Relaxed point defects in BaSrHfSnO6 (F-43m)

Each is one defect in a periodic cell, named by the atoms that it adds and removes. Nearby atoms may have rearranged, and its site needn't be the most stable one. Unless it was free, the lattice is the bulk crystal's, which may come from another functional.

One interstitial O atom (Ba6Hf6O37Sn6Sr6, charge -1, atomic moments summing to 0.9 μB), loosely relaxed in r2SCAN:
61
Lattice="8.2417 4.1208 -4.1208 4.1208 -8.2417 -4.1208 -4.1208 -4.1208 -8.2417" pbc="T T T"
O 6.276 -8.239 -14.379
Sn 6.151 -6.175 -14.414
O 4.13 -10.235 -14.287
O 8.223 -6.173 -14.269
O 6 -4.155 -14.19
O 2.264 -6.143 -12.36
Sr 4.179 -4.089 -12.391
Ba 8.164 -4.135 -12.364
Ba 4.128 -0.028 -12.371
O 1.912 -10.235 -12.327
Ba 4.134 -8.271 -12.341
O 5.96 -6.161 -12.342
O -0.011 -6.304 -10.509
O 4.103 -2.193 -10.491
O 8.232 -6.256 -10.445
Hf 2.038 -10.329 -10.282
O 2.072 -8.261 -10.303
Sn 2.035 -6.193 -10.311
Hf 6.158 -6.242 -10.292
O 6.196 -4.161 -10.255
O 10.232 -4.129 -10.268
Hf 2.058 -2.059 -10.261
Sn 6.151 -2.097 -10.314
O 6.129 -0.023 -10.295
O 1.97 -4.139 -10.247
O 4.1 -6.252 -10.095
O 8.208 -2.126 -10.095
Sr 8.217 -4.189 -8.264
Sr 3.793 -8.154 -8.23
O 1.87 -6.251 -8.248
O -1.922 -6.191 -8.236
O 6.352 -6.173 -8.222
Sr -0.012 -4.164 -8.232
Ba 4.093 -4.146 -8.238
O 2.225 -2.037 -8.233
O 5.938 -2.023 -8.236
Ba 8.127 -0.076 -8.225
Sr 4.035 -0.022 -8.207
O 1.991 -4.171 -6.429
O 8.211 -2.249 -6.414
O 2.136 -0.018 -6.388
O 4.103 -6.301 -6.335
O -0.005 -2.122 -6.257
Hf 2.021 -6.165 -6.159
Sn 6.181 -6.231 -6.164
Hf 6.158 -2.102 -6.174
Sn 6.165 2.053 -6.167
O 6.082 -4.156 -6.149
Sn 2.047 -2.089 -6.078
O 6.225 -0.022 -6.143
O 8.223 2.072 -6.062
O 4.109 -2.105 -5.976
O 2.232 -6.087 -4.115
Sr 4.248 -4.187 -4.093
O 2.142 -2.992 -4.122
O -1.962 -2.034 -4.104
Ba 4.172 0.023 -4.108
O 6.022 2.116 -4.107
O 1.764 -1.025 -4
Hf 2.039 -2.054 -2.196
O 2.241 0.011 -1.738

One interstitial O atom (Ba6Hf6O37Sn6Sr6, charge -3, atomic moments summing to 0.9 μB), loosely relaxed in r2SCAN:
61
Lattice="8.2417 4.1208 -4.1208 4.1208 -8.2417 -4.1208 -4.1208 -4.1208 -8.2417" pbc="T T T"
O 6.288 -8.229 -14.411
Sn 6.133 -6.156 -14.414
O 4.143 -10.221 -14.231
O 8.171 -6.129 -14.2
O 5.958 -4.152 -14.063
O 2.408 -6.141 -12.351
Sr 4.163 -4.094 -12.404
Ba 8.137 -4.098 -12.374
O 1.757 -10.227 -12.346
Ba 4.189 -8.339 -12.294
O 5.864 -6.161 -12.333
O 0.014 -6.308 -10.585
O 4.104 -2.24 -10.638
O 6.335 -8.157 -10.535
O 8.238 -6.203 -10.511
Hf 1.985 -10.343 -10.308
O 2.092 -8.267 -10.326
Sn 2.047 -6.194 -10.319
Hf 6.156 -6.208 -10.281
O 1.961 -4.143 -10.263
O 6.207 -4.128 -10.275
O 10.24 -4.145 -10.32
Hf 2.072 -2.054 -10.286
Sn 6.135 -2.086 -10.327
O 5.975 -0.037 -10.246
O 4.105 -6.236 -10.002
O 8.201 -2.121 -10.042
O 2.395 -1.992 -8.352
O 1.811 -6.283 -8.267
Sr 8.237 -4.181 -8.269
Sr 3.748 -8.144 -8.231
O -1.828 -6.139 -8.233
O 6.456 -6.081 -8.217
Sr 0.04 -4.167 -8.217
Ba 4.065 -4.102 -8.196
O 5.876 -2.028 -8.23
Ba 8.112 -0.083 -8.248
Sr 3.985 -0.044 -8.195
O 2.019 -4.248 -6.477
O 8.224 -2.261 -6.492
O 4.111 -6.337 -6.412
O -0.161 -2.283 -6.448
Hf 2.029 -6.181 -6.15
Sn 6.188 -6.24 -6.167
Hf 6.177 -2.108 -6.162
Sn 6.163 2.049 -6.195
O 6.105 -4.161 -6.143
O 6.24 -0.023 -6.148
O 8.223 2.062 -6.022
Sn 2.012 -2.076 -5.812
O 4.205 -2.126 -5.812
O 5.957 2.143 -4.152
O 2.263 -6.174 -4.123
Sr 4.27 -4.144 -4.119
O -1.908 -2.038 -4.127
Ba 4.14 0.047 -4.114
O 2.148 -3.213 -3.983
O 1.706 -0.867 -3.931
Hf 2.035 -2.049 -2.279
O 2.312 0.028 -1.664
Ba 0.02 -0.046 -0.037

One interstitial Ba atom (Ba7Hf6O36Sn6Sr6, charge +2), loosely relaxed in r2SCAN:
61
Lattice="8.2417 4.1208 -4.1208 4.1208 -8.2417 -4.1208 -4.1208 -4.1208 -8.2417" pbc="T T T"
O 5.878 -8.276 -14.68
Sn 6.225 -6.19 -14.359
O 8.228 -6.451 -14.284
Ba 4.081 -8.317 -12.4
O 6.127 -6.32 -12.356
Sr 4.059 -4.164 -12.384
O 2.002 -10.34 -12.337
Ba 8.241 -4.168 -12.289
O 6.058 -2.15 -12.326
Ba 4.053 -0.061 -12.318
O 8.219 -6.372 -10.47
O 1.814 -8.285 -10.418
O 4.086 -6.363 -10.372
Hf 6.083 -6.312 -10.372
Hf 2.013 -10.317 -10.3
Sn 2.041 -6.256 -10.257
Sn 6.13 -2.071 -10.319
O -1.863 -8.275 -10.207
O 2.221 -4.207 -10.156
O 6.204 -4.196 -10.191
Hf 2.11 -2.191 -10.211
O 4.101 -1.975 -10.245
O -0.012 -6.033 -10.123
O -0.023 -2.436 -10.145
O 10.181 -4.153 -10.022
Sr 4.188 -8.302 -8.316
O 2.153 -10.188 -8.228
O 2.245 -6.479 -8.224
O 5.969 -6.441 -8.216
Ba 8.188 -5.338 -8.219
Sr -0.1 -4.173 -8.177
Ba 4.182 -4.183 -8.226
Sr 8.309 -2.707 -8.194
O 6.087 -1.963 -8.233
O 2.14 -1.915 -8.237
Sr 4.154 -0.055 -8.172
O 1.902 -4.145 -6.426
Hf 2.118 -6.17 -6.26
O -0.002 -6.136 -6.307
O 6.425 -4.175 -6.328
O -1.964 -4.131 -6.2
Sn 2.049 -2.12 -6.207
O -0.019 -1.973 -6.16
O 6.04 -0.062 -6.249
O 8.229 1.895 -6.162
Sn 6.196 1.988 -6.195
Sn 6.105 -6.296 -6.108
O 4.104 -6.026 -6.068
O 4.107 -2.286 -6.102
Hf 6.115 -2.08 -6.11
O 8.231 -1.799 -6.059
O 2.106 -0.091 -6.106
Ba -0.02 -3.853 -4.161
O 2.164 -5.908 -4.11
Sr 4.061 -4.18 -4.056
O 2.097 -2.205 -4.099
O 6.113 -2.082 -4.092
Ba 4.065 -0.297 -4.079
O 6.281 1.731 -4.092
Hf 2.049 -2.125 -1.985
O 1.84 -0.088 -2.042

One interstitial Ba atom (Ba7Hf6O36Sn6Sr6, charge +1, atomic moments summing to 0.9 μB), loosely relaxed in r2SCAN:
61
Lattice="8.2417 4.1208 -4.1208 4.1208 -8.2417 -4.1208 -4.1208 -4.1208 -8.2417" pbc="T T T"
O 5.859 -8.265 -14.668
Sn 6.214 -6.182 -14.374
O 8.226 -6.455 -14.272
Ba 4.078 -8.343 -12.46
O 6.118 -6.314 -12.388
O 1.95 -10.375 -12.295
Sr 4.085 -4.161 -12.336
Ba 8.238 -4.17 -12.277
O 6.133 -2.091 -12.332
Ba 4.018 -0.066 -12.291
O 4.071 -6.484 -10.462
O 1.784 -8.283 -10.408
Hf 6.069 -6.317 -10.388
O 8.201 -6.271 -10.438
Hf 2.012 -10.316 -10.281
Sn 2.057 -6.256 -10.27
O 6.118 -4.181 -10.252
Sn 6.138 -2.059 -10.312
O 4.139 -1.924 -10.285
O -1.801 -8.271 -10.223
O 2.42 -4.24 -10.211
Hf 2.149 -2.238 -10.2
O -0.002 -5.998 -10.145
O 10.23 -4.142 -10.044
O 0.176 -2.618 -10.018
Sr 4.157 -8.315 -8.359
O 5.811 -6.466 -8.366
O 6.092 -1.888 -8.252
O 2.162 -10.164 -8.21
O 2.232 -6.441 -8.223
Ba 4.233 -4.168 -8.18
Sr 8.268 -2.806 -8.154
O 2.259 -1.937 -8.229
Sr 4.125 -0.029 -8.181
Ba 8.096 -5.448 -8.057
Sr -0.113 -4.211 -8.143
O 1.856 -4.146 -6.411
O 6.561 -3.945 -6.434
O -0.011 -6.176 -6.267
O 5.956 -0.004 -6.272
Hf 2.097 -6.171 -6.242
O -1.928 -4.116 -6.194
Sn 2.056 -2.123 -6.214
O -0.013 -1.939 -6.188
O 2.2 -0.104 -6.176
Sn 6.179 2.016 -6.166
Sn 6.049 -6.365 -6.082
Hf 6.116 -2.018 -6.109
O 8.247 -1.674 -6.099
O 8.223 1.818 -6.105
O 4.062 -5.969 -6.015
O 4.11 -2.338 -6.049
O 2.119 -5.92 -4.102
Ba -0.035 -3.861 -4.149
O 2.072 -2.198 -4.106
O 6.108 -2.066 -4.095
Ba 4.053 -0.335 -4.088
O 6.269 1.746 -4.084
Sr 4.059 -4.18 -4.046
O 1.717 -0.136 -2.089
Hf 2.033 -2.141 -1.988

One interstitial Sr atom (Ba6Hf6O36Sn6Sr7, charge +2), loosely relaxed in r2SCAN:
61
Lattice="8.2417 4.1208 -4.1208 4.1208 -8.2417 -4.1208 -4.1208 -4.1208 -8.2417" pbc="T T T"
O 5.834 -8.295 -14.728
Sn 6.2 -6.199 -14.376
O 8.213 -6.425 -14.339
Ba 4.09 -8.307 -12.396
O 6.159 -6.341 -12.356
Sr 4.056 -4.154 -12.403
O 2.04 -10.341 -12.348
O 2.027 -6.201 -12.342
Ba 8.238 -4.159 -12.288
O 6.059 -2.121 -12.331
Ba 4.051 -0.046 -12.326
O 1.81 -8.282 -10.433
O 8.215 -6.328 -10.353
Hf 2.018 -10.309 -10.298
O 4.105 -6.369 -10.336
Sn 2.051 -6.258 -10.256
Hf 6.116 -6.29 -10.348
Sn 6.131 -2.055 -10.321
O -1.903 -8.274 -10.192
O 6.218 -4.176 -10.193
O -0.011 -2.435 -10.193
Hf 2.11 -2.187 -10.212
O 4.1 -1.96 -10.248
O -0.014 -6.047 -10.132
O 2.229 -4.21 -10.147
O 10.114 -4.147 -9.959
Sr 4.22 -8.295 -8.324
O 2.103 -10.19 -8.22
O 2.237 -6.501 -8.215
O 6.069 -6.394 -8.222
Sr 8.238 -5.45 -8.151
Sr -0.107 -4.161 -8.187
Ba 4.199 -4.18 -8.226
Sr 8.28 -2.9 -8.229
O 6.104 -1.959 -8.239
O 2.13 -1.902 -8.236
Sr 4.16 -0.033 -8.172
O 6.504 -4.181 -6.404
O 1.902 -4.143 -6.443
O -0.009 -6.119 -6.293
O 6.033 -0.057 -6.257
Hf 2.105 -6.16 -6.249
O -1.98 -4.117 -6.193
Sn 2.051 -2.12 -6.202
O 8.212 1.914 -6.155
Sn 6.178 2.008 -6.18
Sn 6.127 -6.276 -6.124
O 4.11 -6.028 -6.07
O 4.118 -2.308 -6.1
Hf 6.132 -2.081 -6.128
O -0.02 -1.965 -6.144
O 8.232 -1.82 -6.105
O 2.125 -0.087 -6.092
O 2.102 -5.914 -4.117
Ba -0.033 -3.908 -4.147
O 2.093 -2.218 -4.099
Ba 4.075 -0.309 -4.084
O 6.232 1.733 -4.087
Sr 4.038 -4.187 -4.028
O 1.841 -0.075 -2.075
Hf 2.04 -2.117 -1.994

One interstitial Sr atom (Ba6Hf6O36Sn6Sr7, charge +1, atomic moments summing to 0.9 μB), loosely relaxed in r2SCAN:
61
Lattice="8.2417 4.1208 -4.1208 4.1208 -8.2417 -4.1208 -4.1208 -4.1208 -8.2417" pbc="T T T"
Ba 8.158 -8.268 -16.405
O 5.728 -8.546 -14.824
Sn 6.269 -6.12 -14.326
O 8.3 -6.475 -14.192
Ba 4.111 -8.295 -12.435
O 2.024 -10.396 -12.335
O 6.158 -6.35 -12.311
Sr 4.097 -4.156 -12.323
Ba 8.269 -4.152 -12.255
O 6.127 -1.99 -12.316
O 1.773 -8.294 -10.453
O 8.209 -6.237 -10.366
Hf 2.049 -10.304 -10.28
O 4.096 -6.457 -10.342
Sn 2.041 -6.275 -10.272
Hf 6.107 -6.292 -10.335
O 6.074 -4.181 -10.322
Sn 6.154 -2.069 -10.294
O 4.106 -1.942 -10.271
O 2.287 -4.256 -10.183
O -0.045 -2.538 -10.205
Hf 2.099 -2.224 -10.228
O -1.803 -8.215 -10.114
O -0.018 -5.991 -10.142
O 10.198 -4.142 -9.938
Sr 4.198 -8.277 -8.324
O 2.134 -1.871 -8.257
O 2.206 -10.108 -8.193
O 2.226 -6.524 -8.245
O 6.056 -6.362 -8.225
Sr -0.151 -4.191 -8.195
Ba 4.195 -4.177 -8.238
O 6.152 -2.073 -8.236
Sr 4.104 -0.042 -8.183
Sr 8.223 -5.419 -8.144
Sr 8.46 -2.849 -8.07
O 1.835 -4.13 -6.588
O 6.515 -4.195 -6.356
O 5.883 -0.054 -6.362
Hf 2.104 -6.133 -6.266
O 0.001 -6.213 -6.24
Sn 2.043 -2.128 -6.223
Sn 6.182 1.994 -6.165
Sn 6.118 -6.285 -6.121
O 4.119 -5.98 -6.118
O -1.917 -4.124 -6.122
O 4.086 -2.369 -6.107
Hf 6.116 -2.066 -6.144
O -0.002 -1.919 -6.149
O 2.183 -0.091 -6.095
O 8.218 1.811 -6.071
O 8.113 -1.681 -6.015
O 2.147 -5.687 -4.269
Sr 4.078 -4.131 -4.07
Ba -0.039 -3.911 -4.137
O 2.074 -2.233 -4.098
O 6.071 -2.112 -4.107
Ba 4.066 -0.295 -4.104
O 6.189 1.624 -4.115
O 1.745 -0.071 -2.116
Hf 2.037 -2.098 -1.984

One interstitial Hf atom (Ba6Hf7O36Sn6Sr6, charge +4), loosely relaxed in r2SCAN:
61
Lattice="8.2417 4.1208 -4.1208 4.1208 -8.2417 -4.1208 -4.1208 -4.1208 -8.2417" pbc="T T T"
Sn 6.11 -6.27 -14.364
O 8.216 -6.245 -14.306
O 6.197 -8.301 -14.204
O 1.655 -9.672 -12.582
Ba 4.098 -8.291 -12.366
Sr 4.255 -4.083 -12.374
O 6.155 -6.052 -12.347
O 6.096 -2.236 -12.35
Ba 8.202 -4.11 -12.174
Sr -0.193 -8.281 -11.294
O 2.126 -4.19 -10.66
O 4.086 -6.252 -10.438
Sn 2.034 -6.208 -10.31
Hf 6.202 -6.243 -10.338
O 8.256 -6.158 -10.278
Hf 2.049 -2.086 -10.342
O 4.116 -2.024 -10.295
Sn 6.195 -1.991 -10.335
Hf 2.064 -10.333 -10.218
O -0.037 -6.157 -10.196
O 2.027 -8.251 -10.063
O 6.277 -4.108 -10.145
Ba 4.071 -4.149 -8.627
Sr 4.062 -8.266 -8.289
O 6.087 -6.56 -8.308
Sr 0.004 -4.226 -8.28
Sr 8.297 -4.171 -8.3
O 1.945 -2.413 -8.262
O 6.215 -1.656 -8.324
Sr 4.057 0.028 -8.34
O 2.036 -5.94 -8.238
Ba 12.311 -4.093 -8.206
O 10.26 -2.201 -8.199
O 6.158 1.854 -8.239
O 6.174 -4.102 -6.764
O -2.016 -4.049 -6.525
O 2.211 -0.053 -6.464
O 4.2 -2.21 -6.416
Hf 6.294 -1.851 -6.366
O 2.104 -8.178 -6.344
Sn 6.248 -6.324 -6.317
O 4.179 -6.005 -6.345
Hf 2.061 -6.176 -6.182
O 8.224 -6.176 -6.219
O 0.048 -6.01 -6.238
O 0 -2.076 -6.205
Sn 2.076 -2.064 -6.226
Sn 6.182 2.095 -6.164
O 8.207 -2.165 -6.105
O 10.106 -0.005 -6.143
O 6.307 0.043 -5.909
O 2.529 -4.098 -5.776
Hf 4.646 -4.093 -5.572
O 5.716 -2.667 -4.35
Ba 4.139 -0.068 -4.183
Ba 0.104 -4.046 -4.149
O 2.057 -1.886 -4.118
O 6.123 2.302 -4.125
O -0.032 -1.928 -2.128
Hf 1.963 -1.989 -2.012
O 2.104 0.002 -1.721

One interstitial Hf atom (Ba6Hf7O36Sn6Sr6, charge +3, atomic moments summing to 0.8 μB), loosely relaxed in r2SCAN:
61
Lattice="8.2417 4.1208 -4.1208 4.1208 -8.2417 -4.1208 -4.1208 -4.1208 -8.2417" pbc="T T T"
Sn 6.115 -6.274 -14.363
O 8.211 -6.248 -14.296
O 6.208 -8.305 -14.202
O 1.702 -9.703 -12.541
Ba 4.104 -8.292 -12.373
O 6.131 -6.035 -12.35
Sr 4.223 -4.082 -12.392
O 6.106 -2.232 -12.353
Ba 8.211 -4.097 -12.184
Sr -0.224 -8.306 -11.332
O 2.134 -4.185 -10.654
O 4.087 -6.258 -10.408
Sn 2.032 -6.206 -10.327
Hf 6.194 -6.242 -10.34
O 8.254 -6.178 -10.309
Hf 2.05 -2.094 -10.339
O 4.119 -2.038 -10.313
Sn 6.198 -2.002 -10.338
Hf 2.064 -10.325 -10.244
O -0.045 -6.159 -10.216
O 2.012 -8.251 -10.055
O 6.286 -4.113 -10.136
Ba 4.076 -4.152 -8.598
Sr 4.066 -8.247 -8.287
O 6.112 -6.572 -8.321
Sr 0.003 -4.217 -8.296
Sr 8.304 -4.155 -8.306
O 1.938 -2.412 -8.272
O 6.181 -1.702 -8.327
Sr 4.079 0.014 -8.313
O 2.021 -5.936 -8.245
Ba 12.318 -4.086 -8.214
O 10.266 -2.208 -8.2
O 6.161 1.861 -8.25
O 6.239 -4.156 -6.749
O -2.014 -4.054 -6.509
O 2.176 -0.043 -6.479
O 4.187 -6.028 -6.373
O 4.143 -2.143 -6.384
O 2.111 -8.173 -6.344
Sn 6.242 -6.294 -6.321
Hf 6.277 -1.929 -6.346
Hf 2.093 -6.151 -6.179
O 0.055 -6.015 -6.225
O -0.013 -2.072 -6.214
Sn 2.051 -2.055 -6.228
O 10.111 -0.004 -6.151
Sn 6.178 2.085 -6.173
O 8.221 -2.167 -6.139
O 6.295 0.023 -5.942
O 2.499 -4.073 -5.782
Hf 4.668 -4.011 -5.512
O 5.817 -2.586 -4.277
Ba 4.143 -0.069 -4.186
Ba 0.075 -4.068 -4.132
O 2.014 -1.86 -4.113
O 6.117 2.29 -4.132
O -0.035 -1.944 -2.097
O 4.113 2.035 -2.098
Hf 1.964 -1.98 -2.022
O 2.095 0.01 -1.735

One interstitial Sn atom (Ba6Hf6O36Sn7Sr6, charge +4), loosely relaxed in r2SCAN:
61
Lattice="8.2417 4.1208 -4.1208 4.1208 -8.2417 -4.1208 -4.1208 -4.1208 -8.2417" pbc="T T T"
Ba 8.196 -8.212 -16.446
Sn 6.114 -6.27 -14.367
O 8.218 -6.257 -14.291
O 6.173 -8.305 -14.2
O 1.62 -9.686 -12.596
Ba 4.082 -8.286 -12.38
O 6.151 -6.045 -12.352
Sr 4.247 -4.074 -12.397
O 6.101 -2.228 -12.354
Ba 8.191 -4.112 -12.172
Sr -0.154 -8.273 -11.261
O 2.163 -4.194 -10.673
O 4.085 -6.272 -10.424
Sn 2.039 -6.192 -10.263
Hf 6.204 -6.245 -10.346
O 8.259 -6.151 -10.288
Hf 2.05 -2.09 -10.332
O 4.121 -2.008 -10.288
Sn 6.199 -1.987 -10.339
Hf 2.065 -10.338 -10.202
O -0.032 -6.125 -10.194
O 6.284 -4.106 -10.154
O 2.036 -8.245 -10.046
Ba 4.096 -4.145 -8.64
Sr 4.098 -8.266 -8.285
O 6.108 -6.558 -8.322
Sr -0.014 -4.206 -8.289
Sr 8.298 -4.18 -8.297
O 1.938 -2.435 -8.256
O 6.231 -1.677 -8.326
Sr 4.06 0.016 -8.336
O 2.018 -5.904 -8.22
O 10.243 -2.239 -8.2
O 6.165 1.841 -8.234
O 6.253 -4.135 -6.737
O -2.012 -4.045 -6.525
O 4.174 -2.208 -6.486
O 2.208 -0.049 -6.482
O 2.12 -8.181 -6.359
O 4.17 -5.986 -6.397
Hf 6.295 -1.876 -6.365
Sn 6.253 -6.301 -6.329
Hf 2.051 -6.195 -6.172
O 0.052 -6.008 -6.235
O -0.004 -2.074 -6.211
Sn 2.067 -2.052 -6.227
O 10.121 0 -6.157
Sn 6.182 2.084 -6.161
O 8.21 -2.123 -6.087
O 6.287 0.027 -5.922
O 2.528 -4.089 -5.676
Sn 4.608 -4.08 -5.602
O 5.679 -2.651 -4.379
Ba 4.144 -0.067 -4.177
Ba 0.106 -4.053 -4.134
O 2.028 -1.842 -4.125
O 6.118 2.296 -4.122
O -0.034 -1.96 -2.104
O 4.115 1.996 -2.074
Hf 1.966 -1.98 -2.02
O 2.063 0.014 -1.745

One interstitial Sn atom (Ba6Hf6O36Sn7Sr6, charge +2), loosely relaxed in r2SCAN:
61
Lattice="8.2417 4.1208 -4.1208 4.1208 -8.2417 -4.1208 -4.1208 -4.1208 -8.2417" pbc="T T T"
Sn 6.161 -6.252 -14.391
O 6.178 -8.268 -14.277
O 8.261 -6.342 -14.243
O 1.99 -10.141 -12.353
Ba 4.089 -8.266 -12.354
Sr 4.22 -4.091 -12.409
Ba 0.014 -12.341 -12.33
O 6.094 -6.061 -12.35
O 6.145 -2.216 -12.346
Ba 8.213 -4.161 -12.146
Sr 0.084 -8.296 -11.088
O 2.18 -4.121 -10.533
Sn 2.108 -6.166 -10.303
O 4.149 -6.246 -10.283
Hf 6.208 -6.232 -10.306
O 8.271 -6.174 -10.314
O 8.267 -2.139 -10.262
Hf 2.054 -2.048 -10.344
O 4.136 -1.992 -10.304
Sn 6.202 -2.048 -10.303
Hf 2.148 -10.403 -10.248
O 0.005 -6.088 -10.186
O 6.235 -4.131 -10.169
O 2.163 -8.269 -9.999
Ba 4.104 -4.11 -8.594
Sr 4.126 -8.229 -8.27
O 6.199 -6.403 -8.262
O 2.009 -6.016 -8.255
Sr 0.058 -4.166 -8.283
O 1.963 -2.226 -8.291
O 6.186 -1.836 -8.259
Sr 4.11 -0.013 -8.284
Sr 8.233 -4.188 -8.242
O 10.338 -2.172 -8.244
O 6.199 1.791 -8.217
O 6.123 -4.145 -6.497
O 2.172 -8.256 -6.378
O 4.141 -6.121 -6.387
O -1.875 -4.143 -6.398
O 4.121 -2.135 -6.41
O 2.185 -0.016 -6.392
Hf 2.023 -6.262 -6.218
Sn 6.231 -6.241 -6.204
O 2.083 -4.119 -6.249
O 8.239 -2.163 -6.237
Sn 2.033 -2.021 -6.239
Hf 6.268 -1.988 -6.225
O 10.22 -0.028 -6.154
Sn 6.207 2.036 -6.178
O 8.248 2.049 -6.161
O 0.023 -2.024 -6.148
O 6.261 -0.019 -5.965
Sn 4.164 -4.111 -5.526
Ba 0.109 -4.132 -4.124
O 6.115 -2.276 -4.134
O 2.061 -1.949 -4.137
Ba 4.148 -0.051 -4.122
O 6.13 2.264 -4.145
O 4.123 2.047 -2.097
Hf 2.016 -2.016 -2.03
O 2.047 -0.008 -1.894

One interstitial Sn atom (Ba6Hf6O36Sn7Sr6, charge +3, atomic moments summing to 0.8 μB), loosely relaxed in r2SCAN:
61
Lattice="8.2417 4.1208 -4.1208 4.1208 -8.2417 -4.1208 -4.1208 -4.1208 -8.2417" pbc="T T T"
Sn 6.143 -6.242 -14.394
O 6.194 -8.263 -14.261
O 8.238 -6.292 -14.275
O 1.897 -10.017 -12.4
Ba 4.074 -8.259 -12.378
O 6.115 -6.036 -12.358
Sr 4.231 -4.062 -12.406
O 6.105 -2.224 -12.36
Ba -0.01 -12.329 -12.343
Ba 8.197 -4.143 -12.183
Sr 0.019 -8.284 -11.222
O 2.132 -4.129 -10.593
O 4.113 -6.215 -10.389
Hf 2.041 -2.043 -10.36
Hf 2.106 -10.374 -10.265
Sn 2.066 -6.172 -10.337
Hf 6.194 -6.219 -10.324
O 8.255 -6.166 -10.295
O 4.118 -2.005 -10.312
Sn 6.186 -2.021 -10.321
O -0.016 -6.115 -10.178
O 6.26 -4.111 -10.154
O 2.104 -8.254 -10.03
Ba 4.07 -4.122 -8.664
Sr 4.076 -8.242 -8.29
O 6.1 -6.44 -8.275
O 2.041 -5.984 -8.263
Sr 0.025 -4.201 -8.297
Sr 8.243 -4.181 -8.256
O 1.927 -2.28 -8.298
O 6.179 -1.774 -8.277
Sr 4.082 0.03 -8.322
O 10.3 -2.162 -8.245
O 6.161 1.811 -8.234
O -1.942 -4.108 -6.452
O 6.094 -4.126 -6.546
O 2.141 -8.221 -6.383
O 4.122 -2.145 -6.407
O 2.174 -0.006 -6.432
O 8.227 -6.139 -6.272
O 4.137 -6.041 -6.307
Sn 2.012 -2.001 -6.256
Hf 6.283 -1.924 -6.269
Sn 6.229 -6.258 -6.23
Hf 2.005 -6.242 -6.216
O 0.018 -6.146 -6.206
O 8.224 -2.167 -6.207
O -0.001 -2.03 -6.159
O 10.186 -0.015 -6.18
Sn 6.192 2.063 -6.188
O 2.218 -4.092 -6.133
O 6.29 0.009 -5.936
Sn 4.262 -4.059 -5.646
O 5.931 -2.401 -4.201
O 2.084 -1.944 -4.154
O 6.132 2.297 -4.154
Ba 0.095 -4.089 -4.143
Ba 4.125 -0.038 -4.147
O -0.008 -2.003 -2.104
Hf 1.998 -2.009 -2.042
O 2.085 -0.002 -1.85

One interstitial Sn atom (Ba6Hf6O36Sn7Sr6, charge +1, atomic moments summing to 0.7 μB), loosely relaxed in r2SCAN:
61
Lattice="8.2417 4.1208 -4.1208 4.1208 -8.2417 -4.1208 -4.1208 -4.1208 -8.2417" pbc="T T T"
Sn 6.17 -6.24 -14.393
O 6.184 -8.261 -14.268
O 8.261 -6.315 -14.272
Ba 4.084 -8.262 -12.362
O 1.998 -6.393 -12.358
O 6.112 -6.065 -12.352
Sr 4.223 -4.125 -12.419
Ba 0.024 -12.339 -12.348
O 1.997 -10.14 -12.339
O 6.136 -2.228 -12.346
Ba 8.213 -4.173 -12.2
Sr 0.095 -8.287 -11.249
O 6.216 -8.253 -10.488
O 2.147 -4.119 -10.531
O 8.27 -6.268 -10.338
Sn 2.101 -6.172 -10.292
O 4.145 -6.246 -10.313
Hf 6.221 -6.246 -10.308
O 8.259 -2.187 -10.253
O 0.017 -2.09 -10.299
Hf 2.05 -2.039 -10.339
O 4.144 -1.969 -10.328
Sn 6.216 -2.047 -10.309
Hf 2.143 -10.393 -10.245
O 0.019 -6.129 -10.179
O 6.288 -4.144 -10.193
O 2.128 -8.263 -10.009
Ba 4.144 -4.104 -8.729
Sr 4.118 -8.227 -8.259
O 6.204 -6.385 -8.254
Sr 0.085 -4.146 -8.262
Sr 8.236 -4.149 -8.25
O 2.006 -2.215 -8.272
O 6.174 -1.857 -8.254
Sr 4.089 -0.025 -8.254
O 2.04 -6.016 -8.241
O 10.32 -2.19 -8.232
O 6.184 1.791 -8.214
O 6.277 -4.143 -6.457
O 2.078 -8.272 -6.362
O -1.861 -4.14 -6.393
O 4.151 -6.393 -6.309
O 4.135 -1.884 -6.32
Hf 2.016 -6.259 -6.205
Sn 6.236 -6.247 -6.189
O 1.79 -4.118 -6.182
O 8.25 -2.109 -6.207
Sn 2.023 -2.029 -6.212
Hf 6.251 -1.994 -6.198
O 10.251 -0.021 -6.169
Sn 6.205 2.035 -6.172
O 0.003 -1.952 -6.127
O 6.354 -0.008 -5.931
Sn 4.106 -4.133 -5.768
Ba 0.08 -4.131 -4.104
O 2.067 -1.946 -4.119
Ba 4.155 -0.051 -4.121
O 6.114 2.27 -4.135
O 0.016 -2.008 -2.053
Hf 2.037 -2.018 -2.027
O 2.158 -0.021 -1.865
